Relaxed structures from a DFT study of CO adsorbed on bare NiSi(010), in the setting Pnma, whose b is the shortest axis

They can include metastable forms and reference structures, such as a clean host or a free molecule. Learned potentials proposed many of the starting structures, and made any amorphous part.

A slab (1 C, 40 Ni, 1 O and 40 Si atoms), relaxed in rev-vdW-DF2 with the first 32 atoms held:
82
Lattice="10.2708 0 0 0 11.1947 0 0 0 24.216" pbc="T T F"
Si 4.219 0.472 5.045
Si 9.354 0.472 5.045
Si 1.651 2.326 5.045
Si 6.787 2.326 5.045
Ni 5.093 3.853 5.045
Ni 10.229 3.853 5.045
Ni 2.526 4.543 5.045
Ni 7.661 4.543 5.045
Si 4.219 6.07 5.045
Si 9.354 6.07 5.045
Si 1.651 7.924 5.045
Si 6.787 7.924 5.045
Ni 5.093 9.451 5.045
Ni 10.229 9.451 5.045
Ni 2.526 10.139 5.045
Ni 7.661 10.139 5.045
Ni 2.609 1.055 6.734
Ni 7.745 1.055 6.734
Ni 0.041 1.744 6.734
Ni 5.177 1.744 6.734
Si 3.484 3.271 6.734
Si 8.62 3.271 6.734
Si 0.916 5.125 6.734
Si 6.052 5.125 6.734
Ni 2.609 6.652 6.734
Ni 7.745 6.652 6.734
Ni 0.041 7.341 6.734
Ni 5.177 7.341 6.734
Si 3.484 8.869 6.734
Si 8.62 8.869 6.734
Si 0.916 10.723 6.734
Si 6.052 10.723 6.734
Si 4.185 0.487 8.42
Si 9.342 0.485 8.427
Si 1.633 2.307 8.428
Si 6.767 2.317 8.417
Ni 5.081 3.844 8.414
Ni 10.214 3.836 8.414
Ni 2.511 4.525 8.398
Ni 7.643 4.527 8.42
Si 4.21 6.041 8.383
Si 9.333 6.038 8.38
Si 1.637 7.963 8.382
Si 6.76 7.954 8.388
Ni 5.063 9.47 8.433
Ni 10.217 9.472 8.427
Ni 2.51 10.154 8.403
Ni 7.649 10.157 8.407
Ni 2.604 6.662 9.994
Ni 7.732 6.677 10.037
Ni 0.025 7.322 10.013
Ni 5.152 7.33 10.046
Ni 7.728 1.078 10.122
Ni 0.039 1.71 10.14
Ni 5.156 1.728 10.106
Si 3.492 3.301 10.121
Si 8.642 3.269 10.125
Si 0.928 5.135 10.073
Si 6.051 5.146 10.088
Si 3.441 8.875 10.137
Si 8.62 8.859 10.086
Si 6.081 10.715 10.108
Ni 2.607 1.08 10.157
Si 0.988 10.693 10.154
Ni 7.63 4.593 11.633
Ni 5.069 9.408 11.628
Ni 10.212 9.379 11.633
Si 4.262 0.335 11.717
Si 9.339 0.326 11.712
Si 1.653 2.491 11.739
Si 6.786 2.46 11.729
Ni 5.05 3.909 11.659
Ni 10.19 3.923 11.654
Ni 2.489 4.624 11.657
Si 4.242 6.064 11.745
Si 9.371 6.063 11.724
Si 1.645 7.834 11.716
Si 6.803 7.932 11.736
Ni 7.615 10.081 11.664
Ni 2.49 10.046 11.912
C 2.072 10.489 13.606
O 1.812 10.709 14.704

A slab (1 C, 40 Ni, 1 O and 40 Si atoms), relaxed in vdW-DF2 with the first 32 atoms held:
82
Lattice="10.5823 0 0 0 11.5342 0 0 0 24.9504" pbc="T T F"
Si 4.347 0.486 5.198
Si 9.638 0.486 5.198
Si 1.701 2.396 5.198
Si 6.992 2.396 5.198
Ni 5.248 3.97 5.198
Ni 10.54 3.97 5.198
Ni 2.602 4.68 5.198
Ni 7.894 4.68 5.198
Si 4.347 6.254 5.198
Si 9.638 6.254 5.198
Si 1.701 8.164 5.198
Si 6.992 8.164 5.198
Ni 5.248 9.738 5.198
Ni 10.54 9.738 5.198
Ni 2.602 10.447 5.198
Ni 7.894 10.447 5.198
Ni 2.688 1.087 6.938
Ni 7.98 1.087 6.938
Ni 0.043 1.796 6.938
Ni 5.334 1.796 6.938
Si 3.59 3.37 6.938
Si 8.881 3.37 6.938
Si 0.944 5.28 6.938
Si 6.236 5.28 6.938
Ni 2.688 6.854 6.938
Ni 7.98 6.854 6.938
Ni 0.043 7.564 6.938
Ni 5.334 7.564 6.938
Si 3.59 9.138 6.938
Si 8.881 9.138 6.938
Si 0.944 11.048 6.938
Si 6.236 11.048 6.938
Si 4.292 0.468 8.639
Si 9.614 0.467 8.65
Si 6.963 2.42 8.641
Si 4.317 6.231 8.642
Si 9.601 6.222 8.628
Si 1.669 8.203 8.636
Si 6.943 8.194 8.639
Si 1.668 2.404 8.656
Ni 5.253 4.003 8.662
Ni 10.543 3.992 8.663
Ni 2.606 4.644 8.652
Ni 7.896 4.647 8.67
Ni 5.235 9.778 8.684
Ni 10.547 9.776 8.681
Ni 2.601 10.42 8.659
Ni 7.899 10.427 8.653
Ni 5.3 1.753 10.34
Ni 2.655 6.899 10.325
Ni 0 7.51 10.338
Ni 2.672 1.138 10.423
Ni 7.951 1.135 10.379
Ni 0.028 1.726 10.401
Si 3.608 3.345 10.394
Si 8.919 3.316 10.401
Si 0.971 5.319 10.379
Si 6.246 5.337 10.39
Ni 7.943 6.911 10.359
Ni 5.28 7.526 10.387
Si 8.895 9.095 10.382
Si 1.045 11.053 10.446
Si 6.277 11.085 10.38
Si 3.551 9.123 10.465
Ni 5.229 3.998 11.919
Ni 10.52 4.015 11.922
Ni 2.582 4.681 11.927
Ni 7.872 4.663 11.899
Ni 10.526 9.723 11.901
Ni 5.239 9.759 11.906
Ni 7.867 10.408 11.927
Si 9.611 0.342 12.043
Si 4.395 0.363 12.025
Si 9.615 6.149 12.047
Si 1.655 8.171 12.042
Si 1.687 2.546 12.079
Si 6.982 2.518 12.058
Si 4.338 6.146 12.076
Si 6.979 8.263 12.061
Ni 2.594 10.368 12.265
C 2.227 10.816 14.018
O 2 11.03 15.125

A slab (1 C, 40 Ni, 1 O and 40 Si atoms), relaxed in RPBE with the first 32 atoms held:
82
Lattice="10.3644 0 0 0 11.2968 0 0 0 24.4368" pbc="T T F"
Si 4.257 0.476 5.091
Si 9.44 0.476 5.091
Si 1.666 2.347 5.091
Si 6.848 2.347 5.091
Ni 5.14 3.889 5.091
Ni 10.322 3.889 5.091
Ni 2.549 4.584 5.091
Ni 7.731 4.584 5.091
Si 4.257 6.125 5.091
Si 9.44 6.125 5.091
Si 1.666 7.996 5.091
Si 6.848 7.996 5.091
Ni 5.14 9.537 5.091
Ni 10.322 9.537 5.091
Ni 2.549 10.232 5.091
Ni 7.731 10.232 5.091
Ni 2.633 1.065 6.795
Ni 7.816 1.065 6.795
Ni 0.042 1.759 6.795
Ni 5.224 1.759 6.795
Si 3.516 3.301 6.795
Si 8.699 3.301 6.795
Si 0.924 5.171 6.795
Si 6.107 5.171 6.795
Ni 2.633 6.713 6.795
Ni 7.816 6.713 6.795
Ni 0.042 7.408 6.795
Ni 5.224 7.408 6.795
Si 3.516 8.95 6.795
Si 8.699 8.95 6.795
Si 0.924 10.82 6.795
Si 6.107 10.82 6.795
Si 4.262 5.939 8.325
Si 9.435 5.941 8.329
Si 1.661 8.19 8.328
Si 6.832 8.185 8.335
Ni 5.119 3.782 8.531
Ni 10.296 3.782 8.527
Ni 2.512 4.475 8.491
Ni 7.695 4.47 8.514
Ni 5.087 9.664 8.549
Ni 10.294 9.66 8.54
Ni 2.525 10.338 8.526
Ni 7.716 10.34 8.524
Si 4.236 0.592 8.563
Si 9.434 0.587 8.569
Si 1.649 2.247 8.554
Si 6.833 2.239 8.567
Ni 2.623 6.726 9.737
Ni 7.807 6.737 9.774
Ni 0.038 7.378 9.773
Ni 5.193 7.392 9.777
Si 0.903 5.242 10.079
Si 6.075 5.265 10.081
Si 8.669 8.855 10.081
Si 3.416 8.871 10.159
Ni 7.775 1.131 10.42
Ni 2.591 1.157 10.403
Ni 0.011 1.696 10.427
Ni 5.167 1.703 10.43
Si 3.553 3.412 10.358
Si 8.755 3.389 10.372
Si 1.082 10.687 10.425
Si 6.19 10.736 10.365
Ni 2.519 5.082 11.737
Ni 7.692 5.054 11.722
Si 1.73 7.483 11.741
Ni 5.12 9.081 11.695
Ni 10.297 9.059 11.71
Si 4.166 11.235 11.688
Si 9.396 11.269 11.726
Si 6.793 2.833 11.793
Si 1.613 2.85 11.807
Ni 5.071 4.285 11.821
Ni 10.255 4.304 11.835
Si 4.386 6.543 11.798
Si 9.526 6.552 11.79
Si 6.948 7.564 11.796
Ni 7.673 9.818 11.839
Ni 2.498 9.72 12.165
C 2.163 10.061 13.913
O 1.953 10.254 15.032

A slab (40 Ni and 40 Si atoms), relaxed in RPBE with the first 32 atoms held:
80
Lattice="10.3644 0 0 0 11.2968 0 0 0 24.4368" pbc="T T F"
Si 4.257 0.476 5.091
Si 9.44 0.476 5.091
Si 1.666 2.347 5.091
Si 6.848 2.347 5.091
Ni 5.14 3.889 5.091
Ni 10.322 3.889 5.091
Ni 2.549 4.584 5.091
Ni 7.731 4.584 5.091
Si 4.257 6.125 5.091
Si 9.44 6.125 5.091
Si 1.666 7.996 5.091
Si 6.848 7.996 5.091
Ni 5.14 9.537 5.091
Ni 10.322 9.537 5.091
Ni 2.549 10.232 5.091
Ni 7.731 10.232 5.091
Ni 2.633 1.065 6.795
Ni 7.816 1.065 6.795
Ni 0.042 1.759 6.795
Ni 5.224 1.759 6.795
Si 3.516 3.301 6.795
Si 8.699 3.301 6.795
Si 0.924 5.171 6.795
Si 6.107 5.171 6.795
Ni 2.633 6.713 6.795
Ni 7.816 6.713 6.795
Ni 0.042 7.408 6.795
Ni 5.224 7.408 6.795
Si 3.516 8.95 6.795
Si 8.699 8.95 6.795
Si 0.924 10.82 6.795
Si 6.107 10.82 6.795
Si 4.254 5.95 8.341
Si 9.437 5.95 8.341
Si 1.664 8.171 8.341
Si 6.846 8.171 8.341
Ni 5.117 3.787 8.529
Ni 10.3 3.786 8.529
Ni 2.513 4.476 8.506
Ni 7.695 4.476 8.506
Ni 5.105 9.645 8.506
Ni 10.286 9.645 8.506
Ni 2.526 10.334 8.528
Ni 7.708 10.334 8.529
Si 4.239 0.586 8.574
Si 9.422 0.586 8.574
Si 1.648 2.239 8.574
Si 6.829 2.239 8.574
Ni 2.628 6.735 9.796
Ni 7.81 6.734 9.795
Ni 0.037 7.386 9.795
Ni 5.219 7.386 9.796
Si 0.9 5.251 10.091
Si 6.082 5.251 10.091
Si 3.491 8.87 10.091
Si 8.672 8.868 10.091
Ni 2.579 1.121 10.433
Ni 7.761 1.12 10.433
Ni 5.169 1.703 10.433
Ni 10.353 1.704 10.433
Si 3.55 3.389 10.357
Si 8.732 3.388 10.358
Si 0.961 10.733 10.358
Si 6.14 10.733 10.358
Ni 2.511 5.045 11.737
Ni 7.693 5.045 11.737
Ni 5.101 9.075 11.738
Ni 10.284 9.076 11.737
Si 1.608 2.829 11.808
Si 6.79 2.829 11.807
Ni 5.061 4.279 11.824
Ni 10.245 4.279 11.823
Si 4.358 6.539 11.802
Si 9.539 6.539 11.8
Si 1.764 7.581 11.803
Si 6.949 7.582 11.8
Ni 2.471 9.839 11.825
Ni 7.653 9.842 11.823
Si 4.198 11.291 11.808
Si 9.38 11.291 11.805
